Relaxed structures from a DFT study of Mo(PF3)6 adsorbed on Mo(110)

They can include metastable forms and reference structures, such as a clean host or a free molecule. Learned potentials proposed many of the starting structures, and made any amorphous part.

A slab (F18Mo101P6), relaxed in rev-vdW-DF2 with the first 50 atoms held:
125
Lattice="13.6343 0 0 -4.5448 12.8545 0 0 0 30" pbc="T T F"
Mo 0 0 6
Mo 2.727 0 6
Mo 5.454 0 6
Mo 8.181 0 6
Mo 10.907 0 6
Mo -0.909 2.571 6
Mo 1.818 2.571 6
Mo 4.545 2.571 6
Mo 7.272 2.571 6
Mo 9.998 2.571 6
Mo -1.818 5.142 6
Mo 0.909 5.142 6
Mo 3.636 5.142 6
Mo 6.363 5.142 6
Mo 9.089 5.142 6
Mo -2.727 7.713 6
Mo 0 7.713 6
Mo 2.727 7.713 6
Mo 5.454 7.713 6
Mo 8.181 7.713 6
Mo -3.636 10.284 6
Mo -0.909 10.284 6
Mo 1.818 10.284 6
Mo 4.545 10.284 6
Mo 7.272 10.284 6
Mo 0.909 1.286 8.226
Mo 3.636 1.286 8.226
Mo 6.363 1.286 8.226
Mo 9.089 1.286 8.226
Mo 11.816 1.286 8.226
Mo 0 3.856 8.226
Mo 2.727 3.856 8.226
Mo 5.454 3.856 8.226
Mo 8.181 3.856 8.226
Mo 10.907 3.856 8.226
Mo -0.909 6.427 8.226
Mo 1.818 6.427 8.226
Mo 4.545 6.427 8.226
Mo 7.272 6.427 8.226
Mo 9.999 6.427 8.226
Mo -1.818 8.998 8.226
Mo 0.909 8.998 8.226
Mo 3.636 8.998 8.226
Mo 6.363 8.998 8.226
Mo 9.089 8.998 8.226
Mo -2.727 11.569 8.226
Mo 0 11.569 8.226
Mo 2.727 11.569 8.226
Mo 5.454 11.569 8.226
Mo 8.181 11.569 8.226
Mo 0.001 -0.001 10.457
Mo 2.727 -0.001 10.457
Mo 5.453 0 10.458
Mo 8.181 0.001 10.459
Mo 10.908 0.001 10.459
Mo -0.909 2.569 10.459
Mo 1.819 2.571 10.458
Mo 4.544 2.571 10.457
Mo 7.271 2.572 10.458
Mo 9.998 2.571 10.459
Mo -1.818 5.141 10.457
Mo 0.909 5.14 10.458
Mo 3.636 5.142 10.458
Mo 6.361 5.143 10.457
Mo 9.088 5.143 10.457
Mo -2.728 7.713 10.458
Mo 0 7.712 10.459
Mo 2.727 7.713 10.458
Mo 5.453 7.713 10.458
Mo 8.18 7.713 10.457
Mo -3.635 10.284 10.457
Mo -0.909 10.283 10.458
Mo 1.818 10.284 10.458
Mo 4.545 10.284 10.459
Mo 7.272 10.283 10.457
Mo 0.913 1.285 12.59
Mo 3.636 1.285 12.595
Mo 6.359 1.285 12.591
Mo 9.086 1.284 12.593
Mo 11.818 1.285 12.596
Mo 0.003 3.857 12.593
Mo 2.727 3.857 12.595
Mo 5.452 3.857 12.594
Mo 8.178 3.859 12.591
Mo 10.91 3.86 12.586
Mo -0.907 6.429 12.59
Mo 1.818 6.427 12.595
Mo 4.544 6.427 12.595
Mo 7.27 6.429 12.594
Mo 9.996 6.432 12.591
Mo -1.817 8.999 12.595
Mo 0.909 8.998 12.595
Mo 3.635 8.998 12.595
Mo 6.363 8.997 12.595
Mo 9.09 8.998 12.595
Mo -2.726 11.569 12.595
Mo 0 11.569 12.595
Mo 2.726 11.568 12.593
Mo 5.453 11.565 12.591
Mo 8.182 11.565 12.59
F 11.791 1.047 15.784
F 10.94 4.884 15.852
F 8.916 1.277 15.952
F 8.2 3.538 16.217
F -0.25 2.68 16.477
P 12.241 1.79 17.108
P 8.817 2.371 17.087
P 11.05 4.854 17.43
F -1.179 5.556 17.555
F 13.16 0.643 17.682
F 7.47 1.867 17.741
F 10.146 6.114 17.727
Mo 10.643 2.797 18.53
F 5.59 12.293 18.475
F 7.804 4.506 19.445
P 10.262 0.661 19.468
F 0.116 2.526 20.01
P 9.149 3.896 20.003
P 12.337 3.217 20.129
F 8.972 0.372 20.325
F 11.324 0.025 20.449
F -0.799 4.692 20.375
F 9.665 5.181 20.762
F 8.548 3.14 21.248
F 12.042 2.839 21.634

A slab (F18Mo101P6), relaxed in rev-vdW-DF2 with the first 50 atoms held:
125
Lattice="13.6343 0 0 -4.5448 12.8545 0 0 0 30" pbc="T T F"
Mo 0 0 6
Mo 2.727 0 6
Mo 5.454 0 6
Mo 8.181 0 6
Mo 10.907 0 6
Mo -0.909 2.571 6
Mo 1.818 2.571 6
Mo 4.545 2.571 6
Mo 7.272 2.571 6
Mo 9.998 2.571 6
Mo -1.818 5.142 6
Mo 0.909 5.142 6
Mo 3.636 5.142 6
Mo 6.363 5.142 6
Mo 9.089 5.142 6
Mo -2.727 7.713 6
Mo 0 7.713 6
Mo 2.727 7.713 6
Mo 5.454 7.713 6
Mo 8.181 7.713 6
Mo -3.636 10.284 6
Mo -0.909 10.284 6
Mo 1.818 10.284 6
Mo 4.545 10.284 6
Mo 7.272 10.284 6
Mo 0.909 1.286 8.226
Mo 3.636 1.286 8.226
Mo 6.363 1.286 8.226
Mo 9.089 1.286 8.226
Mo 11.816 1.286 8.226
Mo 0 3.856 8.226
Mo 2.727 3.856 8.226
Mo 5.454 3.856 8.226
Mo 8.181 3.856 8.226
Mo 10.907 3.856 8.226
Mo -0.909 6.427 8.226
Mo 1.818 6.427 8.226
Mo 4.545 6.427 8.226
Mo 7.272 6.427 8.226
Mo 9.999 6.427 8.226
Mo -1.818 8.998 8.226
Mo 0.909 8.998 8.226
Mo 3.636 8.998 8.226
Mo 6.363 8.998 8.226
Mo 9.089 8.998 8.226
Mo -2.727 11.569 8.226
Mo 0 11.569 8.226
Mo 2.727 11.569 8.226
Mo 5.454 11.569 8.226
Mo 8.181 11.569 8.226
Mo 0.001 0.002 10.46
Mo 2.726 -0.001 10.455
Mo 5.455 -0.001 10.458
Mo 8.181 0 10.457
Mo 10.908 0 10.458
Mo -0.909 2.571 10.458
Mo 1.816 2.572 10.458
Mo 4.546 2.572 10.456
Mo 7.271 2.569 10.459
Mo 9.998 2.571 10.458
Mo -1.819 5.142 10.457
Mo 0.908 5.143 10.457
Mo 3.634 5.141 10.459
Mo 6.363 5.142 10.459
Mo 9.089 5.141 10.458
Mo -2.727 7.713 10.458
Mo 0 7.713 10.458
Mo 2.727 7.713 10.458
Mo 5.453 7.712 10.458
Mo 8.181 7.713 10.459
Mo -3.636 10.283 10.459
Mo -0.907 10.285 10.459
Mo 1.818 10.283 10.457
Mo 4.546 10.283 10.457
Mo 7.272 10.285 10.458
Mo 0.909 1.287 12.598
Mo 3.636 1.285 12.575
Mo 6.362 1.283 12.598
Mo 9.091 1.286 12.593
Mo 11.815 1.285 12.593
Mo -0.004 3.86 12.59
Mo 2.726 3.858 12.595
Mo 5.455 3.858 12.591
Mo 8.183 3.857 12.595
Mo 10.907 3.857 12.594
Mo -0.909 6.428 12.594
Mo 1.818 6.43 12.592
Mo 4.545 6.43 12.593
Mo 7.272 6.428 12.594
Mo 9.998 6.428 12.595
Mo -1.818 8.997 12.595
Mo 0.909 8.998 12.594
Mo 3.636 8.998 12.595
Mo 6.363 8.998 12.595
Mo 9.089 8.998 12.595
Mo -2.727 11.567 12.591
Mo 0 11.569 12.596
Mo 2.73 11.565 12.589
Mo 5.455 11.569 12.595
Mo 8.18 11.568 12.595
F 1.258 1.494 15.843
F 6.117 1.038 15.872
F 2.794 3.896 15.985
F 5.17 3.735 16.127
F 0.251 11.914 16.086
F -2.616 12.115 16.343
P 5.259 0.286 16.966
P 3.901 3.472 17.029
P 1.848 0.666 17.053
F 1.914 12.424 17.701
F 0.486 0.434 17.819
F 3.944 4.829 17.84
Mo 3.7 1.48 18.3
F 6.892 2.571 18.776
F 1.081 3.569 18.95
P 5.558 2.231 19.554
F -2.321 11.54 19.649
P 2.138 2.63 19.655
F 0.046 11.327 19.724
P -1.045 12.466 19.735
F 5.475 3.547 20.414
F 1.128 1.8 20.539
F 6.191 1.292 20.654
F 2.614 3.638 20.767
F -1.071 12.72 21.292

A slab (F18Mo101P6), relaxed in rev-vdW-DF2 with the first 50 atoms held:
125
Lattice="13.6343 0 0 -4.5448 12.8545 0 0 0 30" pbc="T T F"
Mo 0 0 6
Mo 2.727 0 6
Mo 5.454 0 6
Mo 8.181 0 6
Mo 10.907 0 6
Mo -0.909 2.571 6
Mo 1.818 2.571 6
Mo 4.545 2.571 6
Mo 7.272 2.571 6
Mo 9.998 2.571 6
Mo -1.818 5.142 6
Mo 0.909 5.142 6
Mo 3.636 5.142 6
Mo 6.363 5.142 6
Mo 9.089 5.142 6
Mo -2.727 7.713 6
Mo 0 7.713 6
Mo 2.727 7.713 6
Mo 5.454 7.713 6
Mo 8.181 7.713 6
Mo -3.636 10.284 6
Mo -0.909 10.284 6
Mo 1.818 10.284 6
Mo 4.545 10.284 6
Mo 7.272 10.284 6
Mo 0.909 1.286 8.226
Mo 3.636 1.286 8.226
Mo 6.363 1.286 8.226
Mo 9.089 1.286 8.226
Mo 11.816 1.286 8.226
Mo 0 3.856 8.226
Mo 2.727 3.856 8.226
Mo 5.454 3.856 8.226
Mo 8.181 3.856 8.226
Mo 10.907 3.856 8.226
Mo -0.909 6.427 8.226
Mo 1.818 6.427 8.226
Mo 4.545 6.427 8.226
Mo 7.272 6.427 8.226
Mo 9.999 6.427 8.226
Mo -1.818 8.998 8.226
Mo 0.909 8.998 8.226
Mo 3.636 8.998 8.226
Mo 6.363 8.998 8.226
Mo 9.089 8.998 8.226
Mo -2.727 11.569 8.226
Mo 0 11.569 8.226
Mo 2.727 11.569 8.226
Mo 5.454 11.569 8.226
Mo 8.181 11.569 8.226
Mo 0 0 10.458
Mo 2.727 -0.001 10.458
Mo 5.454 0 10.458
Mo 8.181 0 10.458
Mo 10.908 0.001 10.458
Mo -0.907 2.572 10.459
Mo 1.819 2.57 10.457
Mo 4.546 2.57 10.457
Mo 7.272 2.571 10.458
Mo 9.999 2.571 10.459
Mo -1.818 5.141 10.457
Mo 0.91 5.141 10.459
Mo 3.636 5.141 10.457
Mo 6.363 5.141 10.458
Mo 9.089 5.143 10.458
Mo 0 7.713 10.456
Mo 2.726 7.711 10.46
Mo 5.454 7.713 10.458
Mo 8.179 7.713 10.457
Mo 10.905 7.714 10.455
Mo -3.637 10.284 10.457
Mo -0.91 10.284 10.458
Mo 1.818 10.284 10.459
Mo 4.544 10.283 10.458
Mo 7.271 10.284 10.458
Mo 0.909 1.282 12.592
Mo 3.637 1.284 12.595
Mo 6.363 1.285 12.595
Mo 9.089 1.285 12.595
Mo 11.815 1.283 12.593
Mo 0 3.854 12.595
Mo 2.731 3.853 12.588
Mo 5.455 3.856 12.594
Mo 8.179 3.856 12.595
Mo 10.905 3.856 12.592
Mo -0.91 6.428 12.582
Mo 1.818 6.428 12.597
Mo 4.547 6.428 12.592
Mo 7.271 6.428 12.595
Mo 9.995 6.428 12.588
Mo -1.82 9.001 12.59
Mo 0.909 9.001 12.591
Mo 3.637 8.999 12.595
Mo 6.362 8.998 12.595
Mo 9.088 8.999 12.593
Mo -2.727 11.569 12.595
Mo 0 11.57 12.596
Mo 2.727 11.569 12.595
Mo 5.453 11.569 12.595
Mo 8.18 11.569 12.595
F -1.811 7.385 15.83
F 0.054 3.76 15.906
F 1.795 6.065 15.854
F 11.376 4.254 16.229
F 1.237 8.257 16.602
P -0.924 4.184 17.073
P 1.373 6.797 17.191
P -1.873 7.366 17.413
F 10.203 7.155 17.557
F -1.839 8.924 17.641
F 12.491 2.747 17.689
F 2.819 6.95 17.805
F 2.212 3.728 18.543
Mo -0.365 5.943 18.552
F 10.344 4.342 19.393
P 1.22 4.479 19.519
P 11.511 5.236 19.969
F 1.451 8.435 20.105
P 0.125 7.583 20.186
F 0.754 3.225 20.352
F -0.881 8.771 20.432
F 2.298 5.029 20.532
F 10.612 6.345 20.645
F 11.817 4.392 21.263
F 0.266 7.111 21.687

A slab (F18Mo101P6), relaxed in rev-vdW-DF2 with the first 50 atoms held:
125
Lattice="13.6343 0 0 -4.5448 12.8545 0 0 0 30" pbc="T T F"
Mo 0 0 6
Mo 2.727 0 6
Mo 5.454 0 6
Mo 8.181 0 6
Mo 10.907 0 6
Mo -0.909 2.571 6
Mo 1.818 2.571 6
Mo 4.545 2.571 6
Mo 7.272 2.571 6
Mo 9.998 2.571 6
Mo -1.818 5.142 6
Mo 0.909 5.142 6
Mo 3.636 5.142 6
Mo 6.363 5.142 6
Mo 9.089 5.142 6
Mo -2.727 7.713 6
Mo 0 7.713 6
Mo 2.727 7.713 6
Mo 5.454 7.713 6
Mo 8.181 7.713 6
Mo -3.636 10.284 6
Mo -0.909 10.284 6
Mo 1.818 10.284 6
Mo 4.545 10.284 6
Mo 7.272 10.284 6
Mo 0.909 1.286 8.226
Mo 3.636 1.286 8.226
Mo 6.363 1.286 8.226
Mo 9.089 1.286 8.226
Mo 11.816 1.286 8.226
Mo 0 3.856 8.226
Mo 2.727 3.856 8.226
Mo 5.454 3.856 8.226
Mo 8.181 3.856 8.226
Mo 10.907 3.856 8.226
Mo -0.909 6.427 8.226
Mo 1.818 6.427 8.226
Mo 4.545 6.427 8.226
Mo 7.272 6.427 8.226
Mo 9.999 6.427 8.226
Mo -1.818 8.998 8.226
Mo 0.909 8.998 8.226
Mo 3.636 8.998 8.226
Mo 6.363 8.998 8.226
Mo 9.089 8.998 8.226
Mo -2.727 11.569 8.226
Mo 0 11.569 8.226
Mo 2.727 11.569 8.226
Mo 5.454 11.569 8.226
Mo 8.181 11.569 8.226
Mo 0.001 -0.001 10.457
Mo 2.727 0 10.458
Mo 5.454 0.001 10.458
Mo 8.181 0 10.457
Mo 10.909 -0.001 10.457
Mo -0.909 2.57 10.458
Mo 1.819 2.57 10.457
Mo 4.544 2.571 10.458
Mo 7.271 2.572 10.458
Mo 9.999 2.571 10.459
Mo -1.819 5.141 10.459
Mo 0.909 5.141 10.458
Mo 3.635 5.142 10.457
Mo 6.362 5.143 10.456
Mo 9.089 5.141 10.458
Mo -2.727 7.713 10.458
Mo -0.001 7.712 10.459
Mo 2.727 7.713 10.458
Mo 5.453 7.713 10.457
Mo 8.18 7.713 10.458
Mo -3.636 10.284 10.458
Mo -0.909 10.284 10.458
Mo 1.818 10.284 10.458
Mo 4.546 10.284 10.458
Mo 7.272 10.283 10.458
Mo 0.91 1.285 12.594
Mo 3.635 1.285 12.595
Mo 6.361 1.285 12.595
Mo 9.087 1.282 12.587
Mo 11.819 1.281 12.591
Mo 0.005 3.857 12.59
Mo 2.727 3.856 12.595
Mo 5.45 3.857 12.591
Mo 8.179 3.855 12.592
Mo 10.908 3.858 12.597
Mo -0.908 6.429 12.593
Mo 1.818 6.428 12.594
Mo 4.544 6.428 12.594
Mo 7.271 6.43 12.591
Mo 9.998 6.431 12.591
Mo -1.818 8.999 12.594
Mo 0.909 8.998 12.595
Mo 3.636 8.998 12.595
Mo 6.362 8.998 12.595
Mo 9.09 8.999 12.595
Mo -2.726 11.569 12.595
Mo 0 11.569 12.595
Mo 2.726 11.568 12.591
Mo 5.454 11.566 12.592
Mo 8.182 11.567 12.594
F 11.08 3.847 15.765
F 7.64 4.393 15.934
F 8.889 0.273 16.054
F 11.491 1.526 16.137
F 6.901 1.574 16.263
P 11.104 2.813 16.969
F 9.189 5.817 17.045
P 8.133 1.129 17.144
P 8.285 4.564 17.366
F -1.087 3.155 17.499
F 2.883 12.784 17.894
F 7.088 5.334 18.049
Mo 9.28 2.72 18.476
F 5.84 12.359 18.978
F 5.973 2.713 19.315
P 10.407 0.963 19.583
F 11.705 4.888 19.65
F 11.971 1.086 19.776
P 7.42 2.601 19.936
P 10.294 4.256 19.96
F 9.532 5.596 20.301
F 7.182 1.305 20.8
F 10.042 0.588 21.07
F 7.24 3.665 21.088
F 10.585 3.795 21.443
